Relaxed structures from a DFT study of Ca on W's site at the coherent twin boundary on (112) in W (Im-3m)

They can include metastable forms and reference structures, such as a clean host or a free molecule. Learned potentials proposed many of the starting structures, and made any amorphous part.

A guest at one site (CaW167), relaxed in r2SCAN with the slip held:
168
Lattice="0 -8.9631 0 8.2331 4.4815 0 0 0 36.4246" pbc="T T T"
W 0.913 -6.722 1.198
W 3.662 -6.722 1.196
W 0.916 -2.241 1.199
W 3.658 -2.241 1.198
W 6.403 -2.241 1.198
W 6.405 2.241 1.198
W 0.004 -4.481 2.492
W 2.748 -4.481 2.488
W 5.495 -4.478 2.487
W 0.004 0 2.492
W 2.748 0 2.488
W 5.495 -0.004 2.487
W 1.84 -6.722 3.777
W 1.834 -2.241 3.788
W 4.578 -2.241 3.789
W 7.325 -2.241 3.789
W 4.579 2.241 3.783
W 7.321 2.241 3.781
W 0.925 -4.474 5.066
W 3.675 -4.487 5.059
W 6.408 -4.487 5.071
W 0.925 -0.008 5.066
W 3.675 0.006 5.059
W 6.408 0.005 5.071
W 8.221 -2.241 6.324
W 2.74 -6.722 6.364
W 2.738 -2.241 6.378
W 5.474 -2.241 6.373
W 5.491 2.241 6.365
W 8.215 2.241 6.369
W 4.58 -4.488 7.64
W 7.312 -4.481 7.645
W 1.858 -4.428 7.622
W 1.858 -0.054 7.622
W 4.58 0.007 7.64
W 7.312 -0.001 7.645
Ca 0.871 -6.722 9.022
W 3.75 -6.722 9.022
W 0.891 -2.241 9.022
W 3.665 -2.241 9.022
W 6.276 -2.241 9.022
W 6.396 2.241 9.022
W 4.58 -4.488 10.405
W 7.312 -4.481 10.4
W 1.858 -4.428 10.423
W 1.858 -0.054 10.423
W 4.58 0.007 10.405
W 7.312 -0.001 10.4
W 2.74 -6.722 11.681
W 2.738 -2.241 11.667
W 5.474 -2.241 11.672
W 8.221 -2.241 11.72
W 5.491 2.241 11.68
W 8.215 2.241 11.676
W 0.925 -4.474 12.978
W 3.675 -4.487 12.985
W 6.408 -4.487 12.973
W 0.925 -0.008 12.978
W 3.675 0.006 12.985
W 6.408 0.005 12.973
W 1.84 -6.722 14.267
W 1.834 -2.241 14.257
W 4.578 -2.241 14.256
W 7.325 -2.241 14.256
W 4.579 2.241 14.262
W 7.321 2.241 14.264
W 0.004 -4.481 15.552
W 2.748 -4.481 15.557
W 5.495 -4.478 15.557
W 0.004 0 15.552
W 2.748 0 15.557
W 5.495 -0.004 15.557
W 0.913 -6.722 16.847
W 3.662 -6.722 16.848
W 0.916 -2.241 16.846
W 3.658 -2.241 16.847
W 6.403 -2.241 16.847
W 6.405 2.241 16.847
W 1.83 -4.482 18.14
W 4.574 -4.481 18.141
W 7.319 -4.483 18.142
W 1.83 0.001 18.14
W 4.574 0 18.141
W 7.319 0.001 18.142
W 2.743 -6.722 19.433
W 2.742 -2.241 19.433
W 5.487 -2.241 19.432
W 8.232 -2.241 19.433
W 5.487 2.241 19.435
W 8.232 2.241 19.433
W 0.911 -4.481 20.728
W 3.656 -4.481 20.727
W 6.401 -4.482 20.727
W 0.911 0 20.728
W 3.656 0 20.727
W 6.401 0.001 20.727
W 1.823 -6.722 22.021
W 1.823 -2.241 22.021
W 4.568 -2.241 22.021
W 7.312 -2.241 22.021
W 4.568 2.241 22.021
W 7.312 2.241 22.021
W 2.735 -4.482 23.306
W 5.479 -4.482 23.306
W 8.223 -4.481 23.307
W 2.735 0 23.306
W 5.479 0 23.306
W 8.223 0 23.307
W 0.917 -6.722 24.605
W 3.661 -6.722 24.605
W 0.917 -2.241 24.604
W 3.662 -2.241 24.604
W 6.406 -2.241 24.605
W 6.406 2.241 24.604
W 1.826 -4.481 25.867
W 4.571 -4.482 25.866
W 7.315 -4.482 25.867
W 1.826 0 25.867
W 4.571 0 25.866
W 7.315 0 25.867
W 0.018 -6.722 27.235
W 2.763 -6.722 27.235
W 0.017 -2.241 27.235
W 2.762 -2.241 27.235
W 5.506 -2.241 27.235
W 5.506 2.241 27.235
W 1.826 -4.481 28.602
W 4.571 -4.482 28.603
W 7.315 -4.482 28.603
W 1.826 0 28.602
W 4.571 0 28.603
W 7.315 0 28.603
W 0.917 -6.722 29.865
W 3.661 -6.722 29.864
W 0.917 -2.241 29.865
W 3.662 -2.241 29.865
W 6.406 -2.241 29.864
W 6.406 2.241 29.865
W 2.735 -4.482 31.163
W 5.479 -4.482 31.163
W 8.223 -4.481 31.163
W 2.735 0 31.163
W 5.479 0 31.163
W 8.223 0 31.163
W 1.823 -6.722 32.448
W 1.823 -2.241 32.448
W 4.568 -2.241 32.448
W 7.312 -2.241 32.448
W 4.568 2.241 32.448
W 7.312 2.241 32.448
W 0.911 -4.481 33.742
W 3.656 -4.481 33.742
W 6.401 -4.482 33.742
W 0.911 0 33.742
W 3.656 0 33.742
W 6.401 0.001 33.742
W 2.743 -6.722 35.036
W 2.742 -2.241 35.036
W 5.487 -2.241 35.037
W 8.232 -2.241 35.036
W 5.487 2.241 35.034
W 8.232 2.241 35.036
W 1.83 -4.482 36.329
W 4.574 -4.481 36.328
W 7.319 -4.483 36.328
W 1.83 0.001 36.329
W 4.574 0 36.328
W 7.319 0.001 36.328

A guest at one site (CaW167), relaxed in r2SCAN with the slip held:
168
Lattice="0 -8.9631 0 8.2331 4.4815 0 0 0 36.4246" pbc="T T T"
W 0.914 -6.721 1.199
W 3.658 -6.723 1.195
W 0.914 -2.242 1.199
W 3.658 -2.24 1.195
W 6.406 -2.245 1.195
W 6.406 2.245 1.195
W -0.001 -4.482 2.485
W 2.746 -4.482 2.492
W 5.488 -4.482 2.493
W 0.007 0 2.499
W 2.75 0 2.48
W 5.488 0 2.489
W 1.836 -6.716 3.78
W 1.836 -2.247 3.78
W 4.588 -2.234 3.774
W 7.318 -2.236 3.781
W 4.588 2.234 3.774
W 7.318 2.236 3.781
W 0.908 0 5.039
W 0.91 -4.482 5.069
W 3.668 -4.482 5.075
W 6.406 -4.482 5.072
W 3.663 0 5.081
W 6.427 0 5.063
W 2.769 -6.67 6.348
W 2.769 -2.293 6.348
W 0 -6.734 6.381
W 0 -2.229 6.381
W 5.49 -2.239 6.364
W 5.49 2.239 6.364
W 1.849 -4.482 7.641
W 7.251 -4.482 7.645
W 4.703 0 7.637
W 7.331 0 7.636
W 4.612 -4.482 7.655
Ca 1.899 0 7.736
W 3.661 -6.696 9.029
W 3.661 -2.267 9.029
W 6.394 -2.239 9.042
W 6.394 2.239 9.042
W 0.878 -6.62 9.079
W 0.878 -2.343 9.079
W 1.831 -4.482 10.414
W 4.576 -4.482 10.395
W 7.348 -4.482 10.387
W 4.545 0 10.383
W 7.296 0 10.413
W 1.818 0 10.48
W 2.743 -6.712 11.682
W 2.743 -2.251 11.682
W 5.484 -2.243 11.671
W 8.216 -2.229 11.68
W 5.484 2.243 11.671
W 8.216 2.229 11.68
W 0.916 -4.482 12.977
W 3.664 -4.482 12.966
W 6.408 -4.482 12.968
W 0.923 0 12.96
W 3.676 0 12.973
W 6.401 0 12.973
W 1.835 -6.721 14.259
W 1.835 -2.242 14.259
W 4.58 -2.242 14.258
W 7.324 -2.245 14.257
W 4.58 2.242 14.258
W 7.324 2.245 14.257
W 5.489 -4.482 15.548
W 2.745 0 15.55
W 0.002 -4.482 15.553
W 2.747 -4.482 15.551
W 0.001 0 15.558
W 5.494 0 15.552
W 0.916 -6.722 16.846
W 3.661 -6.723 16.844
W 0.916 -2.242 16.846
W 3.661 -2.24 16.844
W 6.404 -2.24 16.847
W 6.404 2.24 16.847
W 1.832 -4.482 18.138
W 4.576 -4.482 18.138
W 7.32 -4.482 18.135
W 1.833 0 18.139
W 4.574 0 18.138
W 7.319 0 18.138
W 0.001 -6.723 19.431
W 2.746 -6.722 19.432
W 0.001 -2.24 19.431
W 2.746 -2.241 19.432
W 5.491 -2.241 19.431
W 5.491 2.241 19.431
W 0.915 -4.482 20.724
W 3.659 -4.482 20.725
W 6.403 -4.482 20.726
W 0.914 0 20.724
W 3.659 0 20.724
W 6.403 0 20.724
W 1.827 -6.722 22.019
W 1.827 -2.241 22.019
W 4.571 -2.241 22.019
W 7.315 -2.241 22.019
W 4.571 2.241 22.019
W 7.315 2.241 22.019
W 2.738 -4.482 23.304
W 5.482 -4.482 23.303
W 8.227 -4.482 23.305
W 2.737 0 23.304
W 5.482 0 23.304
W 8.227 0 23.304
W 0.92 -6.722 24.603
W 3.664 -6.722 24.602
W 0.92 -2.241 24.603
W 3.664 -2.241 24.602
W 6.409 -2.241 24.602
W 6.409 2.241 24.602
W 1.83 -4.482 25.865
W 4.574 -4.482 25.864
W 7.316 -4.482 25.864
W 1.829 0 25.865
W 4.573 0 25.864
W 7.317 0 25.866
W 0.015 -6.722 27.232
W 2.759 -6.722 27.232
W 0.015 -2.241 27.232
W 2.759 -2.241 27.232
W 5.504 -2.241 27.234
W 5.504 2.241 27.234
W 1.819 -4.482 28.602
W 4.564 -4.482 28.6
W 7.31 -4.482 28.6
W 1.819 0 28.602
W 4.565 0 28.6
W 7.31 0 28.603
W 0.912 -6.722 29.863
W 3.656 -6.722 29.863
W 0.912 -2.241 29.863
W 3.656 -2.241 29.863
W 6.4 -2.241 29.862
W 6.4 2.241 29.862
W 2.729 -4.482 31.161
W 5.474 -4.482 31.161
W 8.217 -4.482 31.162
W 2.73 0 31.162
W 5.473 0 31.161
W 8.217 0 31.162
W 1.818 -6.722 32.445
W 1.818 -2.241 32.445
W 4.563 -2.241 32.447
W 7.307 -2.24 32.446
W 4.563 2.241 32.447
W 7.307 2.24 32.446
W 0.907 -4.482 33.742
W 3.65 -4.482 33.741
W 6.396 -4.482 33.742
W 0.907 0 33.741
W 3.65 0 33.742
W 6.395 0 33.74
W 2.739 -6.723 35.035
W 2.739 -2.24 35.035
W 5.483 -2.241 35.034
W 8.228 -2.24 35.033
W 5.483 2.241 35.034
W 8.228 2.24 35.033
W 1.827 -4.482 36.328
W 4.57 -4.482 36.329
W 7.315 -4.482 36.329
W 1.824 0 36.331
W 4.573 0 36.327
W 7.314 0 36.328

A guest at one site (CaW167), relaxed in r2SCAN with the slip held:
168
Lattice="0 -8.9631 0 8.2331 4.4815 0 0 0 36.4246" pbc="T T T"
W 0.924 -6.722 1.184
W 3.66 -6.722 1.192
W 0.916 -2.241 1.199
W 3.66 -2.241 1.201
W 6.41 -2.241 1.207
W 6.405 2.241 1.194
W 0.005 -4.473 2.485
W 2.754 -4.486 2.479
W 5.483 -4.489 2.483
W 0.005 -0.008 2.485
W 2.754 0.005 2.479
W 5.483 0.008 2.483
W 7.3 -2.241 3.726
W 1.832 -6.722 3.783
W 1.833 -2.241 3.791
W 4.566 -2.241 3.786
W 4.581 2.241 3.779
W 7.303 2.241 3.781
W 3.663 -4.485 5.07
W 6.4 -4.483 5.079
W 0.939 -4.424 5.051
W 0.939 -0.058 5.051
W 3.663 0.003 5.07
W 6.4 0.001 5.079
W 2.797 -6.722 6.372
W 2.752 -2.241 6.395
W 5.407 -2.241 6.384
Ca 8.214 -2.241 6.401
W 5.463 2.241 6.377
W 8.225 2.241 6.382
W 1.839 -4.479 7.653
W 4.574 -4.479 7.665
W 7.29 -4.541 7.7
W 1.839 -0.003 7.653
W 4.574 -0.002 7.665
W 7.29 0.06 7.7
W 3.648 -6.722 9.037
W 0.914 -2.241 9.047
W 3.639 -2.241 9.045
W 6.391 2.241 9.02
W 0.932 -6.722 9.086
W 6.378 -2.241 9.051
W 1.842 -4.479 10.411
W 4.585 -4.484 10.406
W 7.333 -4.479 10.423
W 1.842 -0.003 10.411
W 4.585 0.003 10.406
W 7.333 -0.002 10.423
W 0.002 -6.722 11.682
W 2.751 -6.722 11.676
W -0.001 -2.241 11.668
W 2.747 -2.241 11.673
W 5.492 -2.241 11.671
W 5.492 2.241 11.672
W 0.932 -4.481 12.973
W 3.675 -4.481 12.97
W 6.418 -4.481 12.971
W 0.932 0 12.973
W 3.675 -0.001 12.97
W 6.418 -0.001 12.971
W 1.84 -6.722 14.258
W 1.838 -2.241 14.255
W 4.583 -2.241 14.255
W 7.328 -2.241 14.256
W 4.583 2.241 14.257
W 7.328 2.241 14.255
W 0.005 -4.481 15.552
W 2.751 -4.481 15.552
W 5.494 -4.482 15.551
W 0.005 0 15.552
W 2.751 -0.001 15.552
W 5.494 0 15.551
W 0.917 -6.722 16.844
W 3.661 -6.722 16.844
W 0.916 -2.241 16.844
W 3.66 -2.241 16.844
W 6.405 -2.241 16.845
W 6.405 2.241 16.844
W 1.829 -4.482 18.137
W 4.574 -4.482 18.137
W 7.318 -4.481 18.137
W 1.829 0 18.137
W 4.574 0 18.137
W 7.318 0 18.137
W 2.741 -6.722 19.43
W 2.742 -2.241 19.43
W 5.486 -2.241 19.43
W 8.23 -2.241 19.43
W 5.486 2.241 19.43
W 8.23 2.241 19.43
W 0.909 -4.481 20.724
W 3.653 -4.482 20.724
W 6.397 -4.482 20.724
W 0.909 0 20.724
W 3.653 0 20.724
W 6.397 0 20.724
W 1.82 -6.722 22.018
W 1.82 -2.241 22.018
W 4.564 -2.241 22.018
W 7.308 -2.241 22.018
W 4.564 2.241 22.018
W 7.308 2.241 22.018
W 2.73 -4.482 23.303
W 5.474 -4.482 23.303
W 8.219 -4.482 23.303
W 2.73 0 23.303
W 5.474 0 23.303
W 8.219 0 23.303
W 0.911 -6.722 24.601
W 3.656 -6.722 24.601
W 0.911 -2.241 24.601
W 3.656 -2.241 24.601
W 6.4 -2.241 24.602
W 6.4 2.241 24.602
W 1.819 -4.481 25.863
W 4.563 -4.482 25.864
W 7.308 -4.481 25.864
W 1.819 0 25.863
W 4.563 0 25.864
W 7.308 0 25.864
W 0.008 -6.722 27.231
W 2.753 -6.722 27.232
W 0.009 -2.241 27.232
W 2.753 -2.241 27.232
W 5.498 -2.241 27.233
W 5.498 2.241 27.233
W 1.827 -4.482 28.599
W 4.572 -4.482 28.6
W 7.316 -4.481 28.6
W 1.827 0.001 28.599
W 4.572 0 28.6
W 7.316 0 28.6
W 0.92 -6.722 29.862
W 3.663 -6.722 29.862
W 0.92 -2.241 29.862
W 3.663 -2.241 29.862
W 6.408 -2.241 29.863
W 6.408 2.241 29.862
W 2.74 -4.481 31.16
W 5.483 -4.482 31.16
W 8.228 -4.482 31.159
W 2.74 0 31.16
W 5.483 0.001 31.16
W 8.228 0 31.159
W 1.827 -6.722 32.445
W 1.827 -2.241 32.446
W 4.573 -2.241 32.447
W 7.317 -2.241 32.444
W 4.573 2.241 32.444
W 7.317 2.241 32.445
W 0.917 -4.482 33.74
W 3.661 -4.482 33.739
W 6.407 -4.483 33.738
W 0.917 0.001 33.74
W 3.661 0 33.739
W 6.407 0.001 33.738
W 0.001 -6.722 35.037
W 2.752 -6.722 35.033
W 0.005 -2.241 35.034
W 2.747 -2.241 35.035
W 5.491 -2.241 35.033
W 5.493 2.241 35.033
W 1.835 -4.482 36.326
W 4.583 -4.477 36.325
W 7.324 -4.482 36.328
W 1.835 0 36.326
W 4.583 -0.005 36.325
W 7.324 0.001 36.328

A guest at one site (CaW167), relaxed in r2SCAN with the slip held:
168
Lattice="0 -8.9631 0 8.2331 4.4815 0 0 0 36.4246" pbc="T T T"
Ca 0.918 -6.722 1.214
W 3.727 -6.722 1.208
W 0.917 -2.241 1.212
W 3.682 -2.241 1.223
W 6.342 -2.241 1.214
W 6.383 2.241 1.199
W 2.758 -4.48 2.515
W 5.497 -4.48 2.522
W 2.758 -0.002 2.515
W 5.497 -0.002 2.522
W 8.216 0.061 2.539
W 8.216 4.421 2.539
W 1.856 -2.241 3.82
W 4.578 -2.241 3.824
W 7.328 -2.241 3.82
W 4.592 2.241 3.814
W 7.328 2.241 3.807
W 1.857 -6.722 3.872
W 0.924 -4.473 5.106
W 3.678 -4.474 5.108
W 6.409 -4.478 5.113
W 0.924 -0.008 5.106
W 3.678 -0.008 5.108
W 6.409 -0.003 5.113
W 2.739 -6.722 6.394
W 0.001 -2.241 6.398
W 2.746 -2.241 6.405
W 5.49 -2.241 6.406
W 8.225 -2.241 6.414
W 5.491 2.241 6.394
W 1.834 -4.48 7.663
W 4.574 -4.486 7.666
W 7.321 -4.483 7.668
W 1.834 -0.001 7.663
W 4.574 0.004 7.666
W 7.321 0.001 7.668
W 0.904 -6.722 9.032
W 3.65 -6.722 9.03
W 0.904 -2.241 9.034
W 3.648 -2.241 9.034
W 6.391 -2.241 9.034
W 6.393 2.241 9.033
W 1.838 -4.481 10.403
W 4.583 -4.481 10.404
W 7.327 -4.481 10.404
W 1.838 -0.001 10.403
W 4.583 0 10.404
W 7.327 -0.001 10.404
W 0.001 -6.722 11.665
W 2.745 -6.722 11.663
W 0.001 -2.241 11.664
W 2.745 -2.241 11.664
W 5.489 -2.241 11.665
W 5.489 2.241 11.663
W 0.928 -4.482 12.963
W 3.672 -4.482 12.963
W 6.416 -4.482 12.964
W 0.928 0 12.963
W 3.672 0 12.963
W 6.416 0 12.964
W 1.838 -6.722 14.248
W 1.837 -2.241 14.248
W 4.582 -2.241 14.248
W 7.326 -2.241 14.248
W 4.582 2.241 14.248
W 7.326 2.241 14.248
W 0.005 -4.482 15.543
W 2.749 -4.481 15.543
W 5.493 -4.481 15.543
W 0.005 0 15.543
W 2.749 0 15.543
W 5.493 0 15.543
W 0.917 -6.722 16.836
W 3.661 -6.722 16.836
W 0.916 -2.241 16.836
W 3.661 -2.241 16.837
W 6.405 -2.241 16.836
W 6.405 2.241 16.836
W 1.83 -4.482 18.13
W 4.574 -4.482 18.13
W 7.319 -4.481 18.13
W 1.83 0 18.13
W 4.574 0 18.13
W 7.319 0 18.13
W 2.742 -6.722 19.423
W 2.743 -2.241 19.423
W 5.487 -2.241 19.423
W 8.231 -2.241 19.423
W 5.487 2.241 19.423
W 8.231 2.241 19.423
W 0.91 -4.481 20.716
W 3.655 -4.481 20.716
W 6.399 -4.482 20.716
W 0.91 0 20.716
W 3.655 0 20.716
W 6.399 0 20.716
W 1.822 -6.722 22.011
W 1.822 -2.241 22.011
W 4.566 -2.241 22.011
W 7.31 -2.241 22.011
W 4.566 2.241 22.011
W 7.31 2.241 22.011
W 2.732 -4.481 23.296
W 5.477 -4.482 23.295
W 8.221 -4.481 23.296
W 2.732 0 23.296
W 5.477 0 23.295
W 8.221 0 23.296
W 0.913 -6.722 24.595
W 3.658 -6.722 24.594
W 0.913 -2.241 24.595
W 3.658 -2.241 24.594
W 6.403 -2.241 24.595
W 6.403 2.241 24.595
W 1.821 -4.482 25.856
W 4.566 -4.482 25.856
W 7.31 -4.482 25.857
W 1.821 0 25.856
W 4.566 0 25.856
W 7.31 0 25.857
W 0.011 -6.722 27.227
W 2.754 -6.722 27.225
W 0.011 -2.241 27.227
W 2.756 -2.241 27.226
W 5.501 -2.241 27.226
W 5.498 2.241 27.224
W 1.824 -4.482 28.594
W 4.569 -4.481 28.591
W 7.314 -4.483 28.594
W 1.824 0 28.594
W 4.569 0 28.591
W 7.314 0.001 28.594
W 0.912 -6.722 29.859
W 3.663 -6.722 29.856
W 0.917 -2.241 29.858
W 3.659 -2.241 29.858
W 6.402 -2.241 29.858
W 6.404 2.241 29.857
W 2.735 -4.482 31.154
W 5.481 -4.478 31.154
W 8.223 -4.482 31.158
W 2.735 0 31.154
W 5.481 -0.004 31.154
W 8.223 0 31.158
W 1.828 -6.722 32.431
W 1.821 -2.241 32.446
W 4.563 -2.241 32.448
W 4.564 2.241 32.438
W 7.309 2.241 32.44
W 7.314 -2.241 32.451
W 0.912 -4.473 33.734
W 3.661 -4.486 33.728
W 6.391 -4.489 33.732
W 0.912 -0.009 33.734
W 3.661 0.004 33.728
W 6.391 0.008 33.732
W 2.741 -6.722 35.032
W 2.74 -2.241 35.043
W 5.475 -2.241 35.035
W 8.212 -2.241 34.978
W 5.492 2.241 35.026
W 8.213 2.241 35.03
W 4.571 -4.483 36.326
W 7.311 -4.481 36.334
W 1.851 -4.423 36.308
W 1.851 -0.059 36.308
W 4.571 0.001 36.326
W 7.311 0 36.334

A guest at one site (CaW167), relaxed in r2SCAN with the slip held:
168
Lattice="0 -8.9631 0 8.2331 4.4815 0 0 0 36.4246" pbc="T T T"
W 0.894 -6.662 1.245
W 3.669 -6.721 1.219
W 0.894 -2.301 1.245
W 3.669 -2.242 1.219
W 6.408 -2.242 1.226
W 6.408 2.242 1.226
W 0.007 -4.482 2.51
W 2.767 -4.482 2.522
W 5.489 -4.482 2.527
W 0.005 0 2.521
W 5.504 0 2.517
W 2.766 0 2.574
W 1.835 -6.714 3.82
W 1.835 -2.249 3.82
W 4.589 -2.248 3.821
W 7.319 -2.244 3.826
W 4.589 2.248 3.821
W 7.319 2.244 3.826
W 0.927 -4.482 5.098
W 3.672 -4.482 5.105
W 6.417 -4.482 5.106
W 0.919 0 5.112
W 3.67 0 5.092
W 6.418 0 5.096
W 2.741 -6.722 6.399
W 2.741 -2.241 6.399
W 5.484 -2.238 6.404
W 8.23 -2.241 6.404
W 5.484 2.238 6.404
W 8.23 2.241 6.404
W 1.834 -4.482 7.663
W 4.579 -4.482 7.664
W 7.32 -4.482 7.665
W 1.84 0 7.658
W 4.578 0 7.664
W 7.324 0 7.664
W 0.904 -6.723 9.033
W 3.648 -6.722 9.034
W 0.904 -2.24 9.033
W 3.648 -2.241 9.034
W 6.392 -2.24 9.034
W 6.392 2.24 9.034
W 1.838 -4.482 10.402
W 4.582 -4.482 10.402
W 7.325 -4.482 10.403
W 1.838 0 10.401
W 4.583 0 10.402
W 7.328 0 10.402
W 0.001 -6.722 11.664
W 2.745 -6.723 11.663
W 0.001 -2.241 11.664
W 2.745 -2.24 11.663
W 5.49 -2.241 11.664
W 5.49 2.241 11.664
W 0.928 -4.482 12.963
W 3.672 -4.482 12.963
W 6.416 -4.482 12.963
W 0.927 0 12.963
W 3.672 0 12.963
W 6.416 0 12.963
W 1.838 -6.722 14.247
W 1.838 -2.241 14.247
W 4.582 -2.241 14.247
W 7.326 -2.241 14.248
W 4.582 2.241 14.247
W 7.326 2.241 14.248
W 0.005 -4.482 15.542
W 2.749 -4.482 15.542
W 5.493 -4.482 15.542
W 0.005 0 15.542
W 2.749 0 15.542
W 5.493 0 15.542
W 0.917 -6.722 16.835
W 3.661 -6.722 16.835
W 0.917 -2.241 16.835
W 3.661 -2.241 16.835
W 6.405 -2.241 16.835
W 6.405 2.241 16.835
W 1.83 -4.482 18.128
W 4.574 -4.482 18.128
W 7.318 -4.482 18.129
W 1.83 0 18.128
W 4.574 0 18.128
W 7.318 0 18.129
W 2.743 -6.722 19.422
W 2.743 -2.241 19.422
W 5.487 -2.241 19.422
W 8.231 -2.241 19.422
W 5.487 2.241 19.422
W 8.231 2.241 19.422
W 0.91 -4.482 20.715
W 3.654 -4.482 20.715
W 6.399 -4.482 20.715
W 0.91 0 20.715
W 3.654 0 20.715
W 6.399 0 20.715
W 1.821 -6.722 22.01
W 1.821 -2.241 22.01
W 4.566 -2.241 22.009
W 7.31 -2.241 22.01
W 4.566 2.241 22.009
W 7.31 2.241 22.01
W 2.731 -4.482 23.294
W 5.476 -4.482 23.294
W 8.221 -4.482 23.294
W 2.732 0 23.294
W 5.476 0 23.294
W 8.221 0 23.294
W 0.914 -6.723 24.594
W 3.658 -6.722 24.593
W 0.914 -2.24 24.594
W 3.658 -2.241 24.593
W 6.402 -2.241 24.593
W 6.402 2.241 24.593
W 1.821 -4.482 25.854
W 4.564 -4.482 25.855
W 7.309 -4.482 25.855
W 1.821 0 25.856
W 4.567 0 25.854
W 7.311 0 25.855
W 0.011 -6.722 27.222
W 2.755 -6.723 27.224
W 0.011 -2.241 27.222
W 2.755 -2.24 27.224
W 5.5 -2.241 27.223
W 5.5 2.241 27.223
W 1.825 -4.482 28.594
W 4.569 -4.482 28.593
W 7.314 -4.482 28.593
W 1.82 0 28.599
W 4.572 0 28.592
W 7.313 0 28.593
W 0.918 -6.722 29.858
W 3.662 -6.722 29.853
W 0.918 -2.241 29.858
W 3.662 -2.241 29.853
W 6.408 -2.244 29.853
W 6.408 2.244 29.853
W 2.74 0 31.145
W 2.732 -4.482 31.159
W 5.475 -4.482 31.161
W 8.222 -4.482 31.165
W 5.475 0 31.151
W 8.22 0 31.152
W 1.824 -6.714 32.437
W 1.824 -2.249 32.437
W 4.573 -2.237 32.431
W 7.303 -2.234 32.436
W 4.573 2.237 32.431
W 7.303 2.234 32.436
W 0.892 -4.482 33.735
W 3.652 -4.482 33.747
W 6.389 -4.482 33.74
W 0.893 0 33.683
W 3.654 0 33.736
W 6.404 0 33.73
W 2.766 -6.662 35.012
W 2.766 -2.301 35.012
W 5.484 -2.24 35.031
W 8.224 -2.24 35.038
W 5.484 2.24 35.031
W 8.224 2.24 35.038
W 1.83 -4.482 36.341
W 7.254 -4.482 36.345
Ca 1.83 0 36.341
W 4.638 0 36.337
W 7.297 0 36.33
W 4.596 -4.482 36.352
